Relaxed structures from a DFT study of interstitial H near the interface of Al2O3 on GaN(0001)

They can include metastable forms and reference structures, such as a clean host or a free molecule. Learned potentials proposed many of the starting structures, and made any amorphous part.

A periodic cell (Al104Ga150H9N150O158, charge +1), relaxed in HSE06:
571
Lattice="11.037 11.47 0 -11.92 11.47 0 -0.3313 -0.3754 23.6772" pbc="T T T"
N -3.618 5.498 0.043
N 0.792 10.088 0.039
N -4.059 16.971 0.045
N 0.356 21.562 0.041
N 2.528 4.009 0.081
N -0.523 4.787 0.131
N -3.179 13.929 0.117
N 8.3 13.929 0.118
N 2.082 15.475 0.085
N -0.966 16.259 0.129
N 0.339 1.691 0.199
N 4.748 6.271 0.177
N -4.518 8.556 0.153
N 6.962 8.557 0.157
N -7.574 9.366 0.188
N 3.904 9.366 0.197
N -5.381 11.645 0.239
N 6.098 11.644 0.239
N -0.107 13.159 0.2
N 4.306 17.736 0.169
N 1.683 7.064 0.26
N -1.435 7.833 0.293
N -2.325 10.889 0.283
N 9.16 10.892 0.288
N 1.242 18.534 0.258
N -1.872 19.305 0.292
Ga -8.93 10.631 0.746
Ga 2.541 10.629 0.748
Ga -6.758 12.958 0.677
Ga 4.717 12.955 0.677
Ga -9.758 13.668 0.704
Ga 1.713 13.666 0.709
Ga -4.565 15.211 0.677
Ga 6.913 15.21 0.676
Ga -1.002 3.01 0.776
Ga 1.227 5.244 0.807
Ga -1.903 6.005 0.806
Ga -4.924 6.752 0.772
Ga 3.479 7.574 0.828
Ga 0.34 8.358 0.837
Ga -5.811 9.831 0.829
Ga 5.669 9.83 0.834
Ga -0.515 11.338 0.8
Ga -1.446 14.482 0.776
Ga -7.607 15.942 0.756
Ga 3.868 15.941 0.753
Ga 0.782 16.716 0.807
Ga -2.344 17.477 0.805
Ga -5.363 18.223 0.777
Ga 3.039 19.045 0.821
Ga -0.098 19.831 0.836
Ga -0.949 22.811 0.804
Ga -2.796 9.085 0.886
Ga 8.687 9.086 0.885
Ga -3.62 12.203 0.855
Ga 7.86 12.202 0.855
N 2.114 2.207 2.676
N -0.976 2.976 2.726
N 4.307 4.495 2.718
N 1.228 5.266 2.748
N -4.95 6.79 2.733
N 6.53 6.79 2.736
N -8.937 10.627 2.71
N 2.537 10.626 2.711
N -0.528 11.376 2.743
N -6.735 12.917 2.668
N 4.741 12.915 2.667
N 1.669 13.675 2.678
N -1.42 14.446 2.727
N -4.525 15.203 2.679
N 6.952 15.202 2.676
N 3.863 15.963 2.715
N 0.785 16.736 2.748
N -0.964 22.848 2.744
N -1.868 6.018 2.755
N 3.436 7.566 2.762
N 0.352 8.333 2.772
N -2.758 9.094 2.809
N 8.723 9.094 2.807
N -5.831 9.858 2.765
N 5.647 9.858 2.768
N -3.633 12.165 2.781
N 7.847 12.165 2.78
N -2.309 17.489 2.756
N 2.995 19.036 2.758
N -0.088 19.805 2.771
Ga -8.487 12.41 3.345
Ga 2.989 12.409 3.344
Ga -6.28 14.69 3.336
Ga 5.197 14.689 3.333
Ga 0.356 1.702 3.36
Ga 2.55 3.98 3.364
Ga -0.537 4.753 3.388
Ga -3.64 5.502 3.361
Ga 4.763 6.277 3.362
Ga 1.671 7.047 3.397
Ga -1.423 7.806 3.391
Ga -4.525 8.571 3.407
Ga 6.958 8.571 3.406
Ga -7.61 9.36 3.374
Ga 3.866 9.36 3.374
Ga 0.792 10.115 3.404
Ga -2.302 10.886 3.401
Ga 9.181 10.886 3.397
Ga -5.414 11.659 3.37
Ga 6.066 11.659 3.367
Ga -0.091 13.17 3.361
Ga -3.196 13.958 3.374
Ga 8.285 13.959 3.369
Ga 2.105 15.449 3.362
Ga -0.98 16.223 3.389
Ga -4.08 16.972 3.363
Ga 4.32 17.746 3.359
Ga 1.231 18.517 3.395
Ga -1.862 19.277 3.391
Ga 0.356 21.586 3.403
N 0.349 1.696 5.319
N 2.541 3.986 5.324
N -0.536 4.752 5.342
N -3.632 5.517 5.314
N 4.758 6.293 5.316
N 1.663 7.044 5.345
N -1.419 7.808 5.342
N 6.967 8.588 5.348
N -7.613 9.357 5.326
N 3.863 9.358 5.325
N 0.78 10.107 5.349
N 9.187 10.882 5.344
N -5.405 11.653 5.32
N 6.076 11.654 5.318
N -8.496 12.408 5.306
N 2.98 12.408 5.305
N -0.098 13.163 5.319
N -3.184 13.941 5.332
N 8.298 13.944 5.326
N -6.279 14.697 5.298
N 5.199 14.695 5.295
N 2.096 15.454 5.322
N -0.98 16.219 5.344
N -4.074 16.988 5.317
N 4.316 17.759 5.314
N 1.221 18.513 5.343
N -1.858 19.279 5.342
N 0.344 21.577 5.346
N -4.516 8.588 5.351
N -2.298 10.883 5.35
Ga 4.315 4.503 5.93
Ga -4.95 6.795 5.949
Ga 5.634 9.869 5.95
Ga 4.743 12.918 5.945
Ga 6.963 15.208 5.949
Ga 3.871 15.969 5.926
Ga -0.086 -0.083 5.987
Ga 2.105 2.203 5.974
Ga -0.97 2.965 5.975
Ga 1.224 5.262 5.987
Ga -1.87 6.024 5.964
Ga 6.529 6.798 5.953
Ga -8.048 7.567 5.95
Ga 3.431 7.569 5.953
Ga 0.342 8.321 5.986
Ga -2.736 9.092 5.973
Ga 8.745 9.093 5.972
Ga -5.847 9.872 5.962
Ga -8.933 10.63 5.975
Ga 2.541 10.63 5.972
Ga -0.534 11.388 5.992
Ga -3.637 12.152 5.966
Ga 7.851 12.154 5.953
Ga -6.735 12.92 5.951
Ga 1.657 13.672 5.971
Ga -1.415 14.433 5.979
Ga -4.517 15.21 5.955
Ga 0.78 16.732 5.986
Ga -2.311 17.496 5.965
Ga -0.098 19.793 5.985
N 2.098 2.204 7.937
N -0.961 2.956 7.936
N -4.071 3.738 7.903
N 4.313 4.519 7.876
N -1.874 6.019 7.916
N -4.941 6.811 7.896
N 6.538 6.82 7.9
N -8.054 7.571 7.902
N 3.424 7.579 7.906
N 0.343 8.312 7.941
N -2.719 9.091 7.925
N -5.851 9.885 7.912
N 5.63 9.88 7.896
N -8.945 10.629 7.925
N 2.527 10.632 7.925
N -11.991 11.377 7.943
N -3.637 12.141 7.922
N 7.858 12.143 7.906
N -6.748 12.926 7.9
N 4.731 12.918 7.897
N 1.647 13.671 7.934
N -1.406 14.422 7.944
N -4.512 15.214 7.907
N 3.867 15.976 7.875
N -2.317 17.494 7.917
N -0.096 19.785 7.94
N -3.157 20.564 7.925
N 1.216 5.263 7.961
N -0.524 11.377 7.952
N 0.77 16.731 7.96
Ga -2.74 2.455 8.533
Ga 2.571 3.984 8.541
Ga -6.714 6.297 8.483
Ga 4.767 6.307 8.493
Ga -4.506 8.616 8.51
Ga 6.976 8.624 8.513
Ga -7.618 9.361 8.54
Ga 3.864 9.371 8.53
Ga 6.08 11.666 8.526
Ga -3.19 13.925 8.538
Ga -6.291 14.709 8.508
Ga 5.19 14.702 8.499
Ga 2.12 15.448 8.537
Ga 0.348 1.672 8.617
Ga -0.573 4.75 8.575
Ga -3.637 5.525 8.552
Ga 1.675 7.058 8.572
Ga -1.418 7.787 8.578
Ga -10.688 10.085 8.608
Ga 0.781 10.083 8.603
Ga -2.294 10.88 8.575
Ga 9.199 10.883 8.568
Ga -5.419 11.676 8.566
Ga -8.498 12.402 8.582
Ga 2.973 12.407 8.571
Ga -0.099 13.141 8.629
Ga -1.022 16.22 8.574
Ga -4.081 17.003 8.555
Ga 1.232 18.528 8.57
Ga -1.856 19.261 8.58
N -6.699 6.307 10.409
N 4.781 6.34 10.424
N -4.497 8.662 10.444
N 6.985 8.688 10.45
N -6.298 14.735 10.438
N 5.183 14.712 10.442
N -2.736 2.462 10.472
N 2.603 3.986 10.505
N -3.666 5.523 10.517
N -1.414 7.751 10.534
N -7.63 9.365 10.483
N 3.854 9.396 10.474
N -2.274 10.886 10.526
N 9.227 10.894 10.517
N -5.455 11.725 10.525
N 6.069 11.711 10.47
N -8.525 12.396 10.539
N 2.953 12.412 10.538
N -3.189 13.929 10.476
N 2.145 15.446 10.502
N -4.113 17.014 10.521
N -1.852 19.229 10.537
N 0.344 1.642 10.611
N -0.599 4.748 10.552
N 1.7 7.034 10.564
N -10.674 10.021 10.575
N 0.791 10.019 10.572
N -0.102 13.107 10.638
N -1.054 16.216 10.551
N 1.251 18.501 10.555
Ga 1.225 5.219 11.007
Ga -4.535 15.198 11.044
Ga 0.771 16.693 10.994
Ga -0.999 2.933 11.134
Ga -4.087 3.714 11.053
Ga 4.375 4.573 11.079
Ga -4.967 6.864 11.053
Ga 6.517 6.89 11.067
Ga -7.992 7.575 11.082
Ga 3.488 7.61 11.073
Ga -2.714 9.105 11.082
Ga 8.779 9.122 11.083
Ga -5.854 9.916 11.061
Ga 5.627 9.942 11.072
Ga 4.731 12.96 11.087
Ga -1.458 14.404 11.139
Ga 3.922 16.021 11.053
Ga 2.118 2.219 11.182
Ga 0.332 8.233 11.241
Ga -8.938 10.611 11.205
Ga 2.523 10.62 11.18
Ga -3.652 12.147 11.169
Ga 7.854 12.146 11.157
Ga -6.797 13.012 11.188
Ga 1.666 13.695 11.213
Ga -0.103 19.712 11.247
Ga -1.945 6.016 11.265
Ga -11.979 11.281 11.286
Ga -0.525 11.267 11.287
Ga -2.391 17.499 11.266
H -3.608 12.112 12.708
H 7.875 12.11 12.699
O 1.102 5.024 12.841
O -4.893 7.344 12.825
O 6.608 7.47 12.825
O 0.641 16.518 12.827
O -7.591 7.438 12.881
O 3.893 7.611 12.89
O -2.416 8.943 12.912
O -6.149 9.936 12.878
O 5.278 10.119 12.901
O -7.213 13.516 12.949
O 6.858 14.795 12.875
O -4.619 14.854 12.868
O 4.288 16.129 12.917
O -7.138 16.323 12.925
O -2.822 20.469 12.916
O 1.831 2.44 13.018
O 4.511 13.124 12.974
O -1.076 2.999 13.074
O -2.437 6.12 13.131
O -0.264 10.695 13.092
O -8.9 10.824 13.094
O 2.535 10.894 13.062
O 1.413 13.97 13.073
O -1.541 14.482 13.078
O -2.899 17.628 13.125
O -0.664 22.206 13.087
O 0.225 7.849 13.159
O -0.208 19.341 13.168
Al -3.342 7.648 13.652
Al 5.169 14.686 13.748
Al -3.745 19.184 13.666
Al 0.532 3.566 13.783
Al -6.183 8.32 13.8
Al 5.349 8.479 13.755
Al 4.173 11.39 13.75
Al -6.318 14.832 13.751
Al 0.029 15.099 13.784
Al -2.741 2.884 13.872
Al 4.051 6.154 13.903
Al 0.825 6.368 13.938
Al -7.304 10.815 13.949
Al -3.219 14.377 13.888
Al 3.588 17.473 13.915
Al 0.397 17.861 13.937
Al -0.93 9.176 14.048
Al -1.323 20.714 14.054
Al 1.114 11.124 14.273
Al -10.327 11.167 14.305
Al -9.004 13.868 14.447
H 3.226 9.063 14.629
Al 2.303 13.916 14.624
O 2.442 6.257 14.737
O -3.257 12.796 14.737
O -0.288 5.228 14.835
O -4.513 8.59 14.84
O 8.231 12.797 14.761
O -0.747 16.715 14.809
O 1.985 17.638 14.763
Al -2.139 5.726 14.913
O 6.943 8.712 14.858
Al -2.603 17.222 14.905
O -6.384 6.803 15.044
O 5.083 6.983 15.038
O -7.221 9.362 14.981
O 4.047 9.452 14.965
O -6.389 11.923 14.965
O 3.671 15.015 15.005
O -7.776 15.091 14.998
O -1.832 7.621 15.095
O 5.173 11.833 15.12
O 2.705 12.256 15.149
O -2.31 19.106 15.096
O 0.434 0.801 15.175
O -2.521 4.01 15.164
O 0.769 9.611 15.222
O -2.026 10.233 15.2
O 9.47 10.264 15.216
O -8.868 12.227 15.206
O 0.005 12.238 15.188
O -5.251 14.441 15.209
O 6.197 14.413 15.24
O -2.957 15.504 15.174
O 0.281 21.122 15.23
O 1.409 3.144 15.328
Al -1.769 11.959 15.351
Al 9.73 11.989 15.383
O 0.836 14.637 15.391
Al -4.899 12.626 15.559
Al 6.633 12.632 15.642
O -4.425 17.425 15.643
O -3.944 5.931 15.662
Al -3.514 9.62 15.915
Al 7.997 9.667 15.954
Al -4.98 7.301 16.119
Al 6.514 7.366 16.111
Al -4.012 4.211 16.288
Al -4.465 15.696 16.288
Al 2.423 6.491 16.498
O -4.22 11.077 16.522
Al -7.422 12.302 16.475
Al 4.108 12.316 16.531
Al 1.966 17.936 16.514
Al 0.67 2.001 16.621
Al -0.152 5.092 16.637
O 7.328 11.119 16.614
Al -0.627 16.504 16.615
Al -7.42 9.132 16.674
Al 0.142 13.428 16.667
Al -7.58 15.426 16.728
Al 3.92 15.417 16.739
O -1.12 1.474 16.841
O -8.917 8.199 16.841
O 2.597 8.216 16.834
Al 4.06 9.176 16.757
O -1.609 12.891 16.829
O 0.743 6.547 16.86
Al 0.96 9.067 16.889
O -2.208 17.29 16.939
O 0.299 17.91 16.907
Al 0.537 20.595 16.885
O -1.746 5.829 16.956
Al -1.868 7.61 17.017
Al -2.302 19.072 17.029
O -3.516 8.268 17.07
O 7.971 8.281 17.066
O -5.77 12.881 17.168
O -6.162 8.023 17.343
O 5.74 12.916 17.25
O -8.09 13.83 17.281
O 3.379 13.824 17.298
O 3.226 5.219 17.401
O 5.342 8.088 17.355
O -0.728 8.91 17.426
O -7.507 10.742 17.44
O -6.002 15.984 17.366
O 5.492 15.976 17.377
O 2.799 16.667 17.409
O -1.148 20.367 17.426
O 0.042 3.583 17.498
O 3.993 10.772 17.491
O -0.505 15.002 17.521
O -2.954 3.821 17.765
O -3.42 15.286 17.767
Al -1.893 2.469 18.035
Al -4.767 11.817 18.046
Al -2.358 13.927 18.021
Al 6.74 11.85 18.125
O 1.056 12.845 18.11
O -10.39 12.878 18.12
O 1.546 9.84 18.462
O -9.925 9.863 18.47
Al -2.416 5.36 18.695
O -3.428 12.644 18.736
Al -2.864 16.822 18.694
O 8.082 12.681 18.789
O -1.781 7.226 18.994
Al -8.618 13.79 18.965
Al 2.866 13.795 18.995
O -2.226 18.678 18.978
Al -6.412 7.673 19.067
Al 5.08 7.686 19.078
Al -1.215 9.302 19.118
Al -1.632 20.795 19.107
O -5.574 10.79 19.23
Al 1.083 11.437 19.204
Al -10.375 11.461 19.207
Al -6.027 16.107 19.195
Al 5.452 16.108 19.211
Al -7.39 10.651 19.348
O 5.922 10.802 19.277
O -0.639 11.016 19.315
O 1.68 15.141 19.342
O -1.061 22.506 19.304
Al 0.33 3.491 19.381
O 2.15 3.687 19.353
O -0.763 4.972 19.429
Al 2.936 5.327 19.38
O -6.834 6.007 19.42
O 4.652 6.019 19.402
O 1.673 6.648 19.447
O -7.739 8.812 19.404
O 3.747 8.826 19.398
O -2.804 10.118 19.362
O 8.695 10.127 19.363
Al 4.106 10.667 19.399
Al -0.148 14.938 19.4
O -1.221 16.428 19.449
Al 2.483 16.784 19.378
O -0.884 2.214 19.503
O -1.368 13.658 19.506
O 1.232 18.111 19.458
O -8.52 12.073 19.597
O 2.947 12.072 19.605
Al 1.495 19.916 19.645
O -3.938 5.201 19.706
Al 1.939 8.45 19.653
Al -2.072 11.965 19.68
Al 9.447 11.994 19.699
O 4.363 14.745 19.68
O -7.112 14.75 19.672
O -4.386 16.673 19.705
Al -0.202 6.671 19.819
Al -0.644 18.134 19.805
O -4.992 8.101 19.941
O 6.502 8.105 19.947
Al -4.375 9.692 19.872
Al 7.131 9.689 19.882
O 0.11 8.502 20.081
O -0.334 19.969 20.066
O -10.335 11.193 21.136
O 1.138 11.181 21.134
O 0.545 3.651 21.308
O 3.054 5.145 21.302
O -7.504 10.617 21.316
O 3.972 10.62 21.331
O 0.091 15.1 21.314
O 2.605 16.597 21.301
O -2.613 12.098 21.411
O 8.892 12.107 21.424
O -5.188 13.577 21.352
O 6.292 13.57 21.353
O -9.444 8.654 21.463
O 2.041 8.652 21.466
O 2.955 13.754 21.548
O 5.365 16.246 21.53
O -6.116 16.254 21.535
O -2.511 3.859 21.589
O -0.708 6.317 21.554
O -4.243 9.758 21.639
O 7.257 9.756 21.646
O -8.514 13.758 21.551
Al -6.682 14.421 21.56
Al 4.798 14.416 21.571
O -2.958 15.331 21.591
O -1.142 17.791 21.55
Al -3.874 5.131 21.657
O -3.465 6.922 21.728
O -6.657 7.642 21.742
O 4.827 7.649 21.74
O -1.455 9.261 21.743
Al -8.751 11.928 21.678
Al 2.711 11.927 21.686
Al -4.318 16.602 21.656
O -3.898 18.393 21.73
O -1.88 20.736 21.746
Al 0.471 9.591 21.769
Al 0.039 21.069 21.771
Al 2.242 3.651 21.867
Al -0.869 4.522 21.93
Al -4.854 8.069 21.893
Al 6.635 8.071 21.901
Al -3.576 13.608 21.908
Al 7.905 13.609 21.911
Al 1.789 15.113 21.875
Al -1.316 15.996 21.925
Al 4.48 5.901 21.997
Al -7.821 9.005 22.012
Al 3.659 9.004 22.026
Al 4.034 17.365 21.985
Al -1.858 7.526 22.147
Al -2.719 10.476 22.142
Al 8.778 10.48 22.148
Al -2.289 18.998 22.144
H -0.015 1.294 22.858
H 1.35 6.715 22.919
H -5.675 11.238 22.897
H 5.805 11.237 22.898
H -0.461 12.765 22.858
H 0.906 18.185 22.917
N -8.824 11.985 23.654
N 2.648 11.983 23.656
N -6.66 14.341 23.657
N 4.815 14.337 23.654
